Relaxed crystal structures

La2Cr2B3 (P-3m1), relaxed in r2SCAN:
{"group": "P-3m1", "cell": {"a": 3.746, "c": 10.57}, "sites": [["La", "2d", "1/3", "2/3", 0.309], ["Cr", "2d", "1/3", "2/3", 0.9217], ["B", "1a", 0, 0, 0], ["B", "2c", 0, 0, 0.1568]]}

La2Cr2B3 (C2/m), relaxed in r2SCAN:
{"group": "C2/m", "cell": {"a": 5.775, "b": 5.836, "c": 30.63, "beta": 92.7}, "sites": [["La", "4i", 0.1732, 0, 0.1931], ["La", "4i", 0.7004, 0, 0.3014], ["La", "4i", 0.2196, 0, 0.3782], ["La", "4i", 0.7398, 0, 0.4592], ["Cr", "4i", 0.883, 0, 0.0369], ["Cr", "4i", 0.3856, 0, 0.0371], ["Cr", "8j", 0.1474, 0.2485, 0.0902], ["B", "8j", 0.1291, 0.2501, 0.0164], ["B", "4i", 0.9001, 0, 0.1125], ["B", "4i", 0.4059, 0, 0.1125], ["B", "8j", 0.9098, 0.25, 0.1394]]}

La2Cr2B3 (P-42m), relaxed in r2SCAN:
{"group": "P-42m", "cell": {"a": 4.109, "c": 30.839}, "sites": [["Cr", "4n", 0.2495, 0.2495, 0.0258], ["B", "4n", 0.2502, 0.2502, 0.953], ["B", "2g", 0, 0, 0.08], ["B", "2h", 0.5, 0.5, 0.0793], ["Cr", "4m", 0, 0.5, 0.0999], ["La", "2g", 0, 0, 0.1763], ["La", "2h", 0.5, 0.5, 0.265], ["La", "2g", 0, 0, 0.3399], ["La", "2h", 0.5, 0.5, 0.4422], ["B", "4k", 0.2987, 0, 0.5]]}

La2Cr2B3 (Cmm2), relaxed in r2SCAN:
{"group": "Cmm2", "cell": {"a": 5.812, "b": 5.813, "c": 30.752}, "sites": [["Cr", "4d", 0.2495, 0, 0.0265], ["Cr", "4e", 0, 0.2496, 0.9747], ["Cr", "4c", 0.25, 0.25, 0.1009], ["Cr", "4c", 0.25, 0.25, 0.9003], ["B", "4e", 0, 0.2496, 0.0479], ["B", "4d", 0.2503, 0, 0.9534], ["B", "2a", 0, 0, 0.0811], ["B", "2b", 0, 0.5, 0.08], ["B", "2a", 0, 0, 0.9205], ["B", "2b", 0, 0.5, 0.921], ["B", "8f", 0.1491, 0.3509, 0.2484], ["La", "2a", 0, 0, 0.1872], ["La", "2a", 0, 0, 0.3045], ["La", "2b", 0, 0.5, 0.4175], ["La", "2a", 0, 0, 0.4951], ["La", "2b", 0, 0.5, 0.5759], ["La", "2a", 0, 0, 0.6561], ["La", "2b", 0, 0.5, 0.7359], ["La", "2a", 0, 0, 0.8245]]}

La2Cr2B3 (C2/m), relaxed in r2SCAN:
{"group": "C2/m", "cell": {"a": 5.846, "b": 5.805, "c": 43.84, "beta": 91.95}, "sites": [["Cr", "8j", 0.8819, 0.25, 0.0259], ["Cr", "4i", 0.1397, 0, 0.0629], ["Cr", "4i", 0.6406, 0, 0.0629], ["Cr", "8j", 0.1539, 0.25, 0.1148], ["B", "4i", 0.1278, 0, 0.0115], ["B", "4i", 0.6279, 0, 0.0115], ["B", "8j", 0.8941, 0.2503, 0.0773], ["B", "4i", 0.9005, 0, 0.1007], ["B", "4i", 0.4004, 0, 0.1003], ["B", "4i", 0.9923, 0, 0.4698], ["B", "8j", 0.1489, 0.1495, 0.5], ["La", "4i", 0.9157, 0, 0.1683], ["La", "4i", 0.4311, 0, 0.2303], ["La", "4i", 0.9453, 0, 0.2854], ["La", "4i", 0.4599, 0, 0.3427], ["La", "4i", 0.9741, 0, 0.3986], ["La", "4i", 0.4893, 0, 0.4579]]}

La2Cr2B3 (Pmma), relaxed in r2SCAN:
{"group": "Pmma", "cell": {"a": 5.276, "b": 5.746, "c": 8.795}, "sites": [["Cr", "2a", 0, 0, 0], ["Cr", "2b", 0, 0.5, 0], ["B", "2e", 0.25, 0, 0.2146], ["B", "4k", 0.25, 0.2349, 0.1047], ["La", "2e", 0.25, 0, 0.6819], ["La", "2f", 0.25, 0.5, 0.35]]}

La2Cr2B3 (Cm), relaxed in r2SCAN:
{"group": "Cm", "cell": {"a": 5.84, "b": 5.801, "c": 43.895, "beta": 91.86}, "sites": [["Cr", "4b", 0.8819, 0.25, 0.0259], ["Cr", "4b", 0.1198, 0.25, 0.9742], ["Cr", "2a", 0.1415, 0, 0.0629], ["Cr", "2a", 0.6422, 0, 0.0629], ["Cr", "2a", 0.8602, 0, 0.9372], ["Cr", "2a", 0.3593, 0, 0.9372], ["Cr", "4b", 0.154, 0.2501, 0.1148], ["Cr", "4b", 0.8476, 0.2501, 0.8854], ["B", "2a", 0.1287, 0, 0.0115], ["B", "2a", 0.6287, 0, 0.0115], ["B", "2a", 0.873, 0, 0.9886], ["B", "2a", 0.373, 0, 0.9886], ["B", "4b", 0.8951, 0.2502, 0.0773], ["B", "4b", 0.1065, 0.2504, 0.9228], ["B", "2a", 0.9004, 0, 0.1006], ["B", "2a", 0.4003, 0, 0.1003], ["B", "2a", 0.1013, 0, 0.8995], ["B", "2a", 0.6013, 0, 0.8998], ["B", "2a", 0.9373, 0, 0.2443], ["B", "4b", 0.0936, 0.1496, 0.2744], ["B", "4b", 0.7956, 0.1496, 0.2744], ["B", "2a", 0.952, 0, 0.3047], ["La", "2a", 0.9186, 0, 0.169], ["La", "2a", 0.4342, 0, 0.232], ["La", "2a", 0.4548, 0, 0.3163], ["La", "2a", 0.9694, 0, 0.3764], ["La", "2a", 0.4831, 0, 0.4325], ["La", "2a", 0.9967, 0, 0.4884], ["La", "2a", 0.5105, 0, 0.545], ["La", "2a", 0.0243, 0, 0.6018], ["La", "2a", 0.5381, 0, 0.6585], ["La", "2a", 0.0518, 0, 0.7146], ["La", "2a", 0.5654, 0, 0.7702], ["La", "2a", 0.0824, 0, 0.8321]]}

La2Cr2B3 (R-3m), relaxed in r2SCAN:
{"group": "R-3m", "cell": {"a": 5.364, "c": 28.376}, "sites": [["B", "18g", 0.3334, 0, 0.5], ["La", "6c", 0, 0, 0.0853], ["La", "6c", 0, 0, 0.3327], ["Cr", "6c", 0, 0, 0.2149], ["Cr", "6c", 0, 0, 0.4486]]}

LaCr2B3 (P-3m1), relaxed in r2SCAN:
{"group": "P-3m1", "cell": {"a": 5.293, "c": 7.017}, "sites": [["B", "6g", 0.334, 0, 0], ["Cr", "2c", 0, 0, 0.2115], ["Cr", "2d", "1/3", "2/3", 0.1961], ["La", "2d", "1/3", "2/3", 0.6702]]}

La2Cr2B3 (R-3m), relaxed in r2SCAN:
{"group": "R-3m", "cell": {"a": 5.353, "c": 114.349}, "sites": [["La", "6c", 0, 0, 0.6771], ["La", "6c", 0, 0, 0.3839], ["La", "6c", 0, 0, 0.738], ["La", "6c", 0, 0, 0.4449], ["La", "6c", 0, 0, 0.1332], ["La", "6c", 0, 0, 0.7996], ["La", "6c", 0, 0, 0.4829], ["La", "6c", 0, 0, 0.1666], ["Cr", "6c", 0, 0, 0.0176], ["Cr", "6c", 0, 0, 0.3519], ["Cr", "6c", 0, 0, 0.709], ["Cr", "6c", 0, 0, 0.0434], ["Cr", "6c", 0, 0, 0.0785], ["Cr", "6c", 0, 0, 0.413], ["Cr", "6c", 0, 0, 0.7704], ["Cr", "6c", 0, 0, 0.104], ["B", "36i", 0.3338, 0, 0.0305], ["B", "36i", 0.3342, 0.0008, 0.0914]]}

La2Cr2B3 (P-1), relaxed in r2SCAN:
{"group": "P-1", "cell": {"a": 4.051, "b": 5.604, "c": 39.18, "alpha": 92.77, "beta": 90.57, "gamma": 90.07}, "sites": [["La", "2i", 0.0102, 0.4442, 0.3362], ["La", "2i", 0.0204, 0.465, 0.9115], ["La", "2i", 0.0305, 0.8382, 0.8278], ["La", "2i", 0.0387, 0.8284, 0.2516], ["La", "2i", 0.3968, 0.6632, 0.1799], ["La", "2i", 0.3972, 0.68, 0.7546], ["La", "2i", 0.4557, 0.9485, 0.3366], ["La", "2i", 0.4657, 0.9722, 0.9118], ["Cr", "2i", 0.1034, 0.1493, 0.4053], ["Cr", "2i", 0.104, 0.1741, 0.9793], ["Cr", "2i", 0.116, 0.173, 0.4818], ["Cr", "2i", 0.1235, 0.1952, 0.555], ["Cr", "2i", 0.3785, 0.6488, 0.4052], ["Cr", "2i", 0.3807, 0.6729, 0.4818], ["Cr", "2i", 0.3872, 0.6947, 0.5549], ["Cr", "2i", 0.3924, 0.6735, 0.9792], ["B", "2i", 0.1056, 0.1857, 0.0356], ["B", "2i", 0.1088, 0.4474, 0.4434], ["B", "2i", 0.1149, 0.4719, 0.5189], ["B", "2i", 0.1168, 0.2109, 0.6116], ["B", "2i", 0.1188, 0.4694, 0.019], ["B", "2i", 0.1273, 0.4936, 0.5945], ["B", "2i", 0.3803, 0.947, 0.4434], ["B", "2i", 0.3847, 0.9694, 0.0189], ["B", "2i", 0.3886, 0.9719, 0.5189], ["B", "2i", 0.3909, 0.9938, 0.5945], ["B", "2i", 0.4014, 0.6853, 0.0355], ["B", "2i", 0.4048, 0.7109, 0.6115]]}
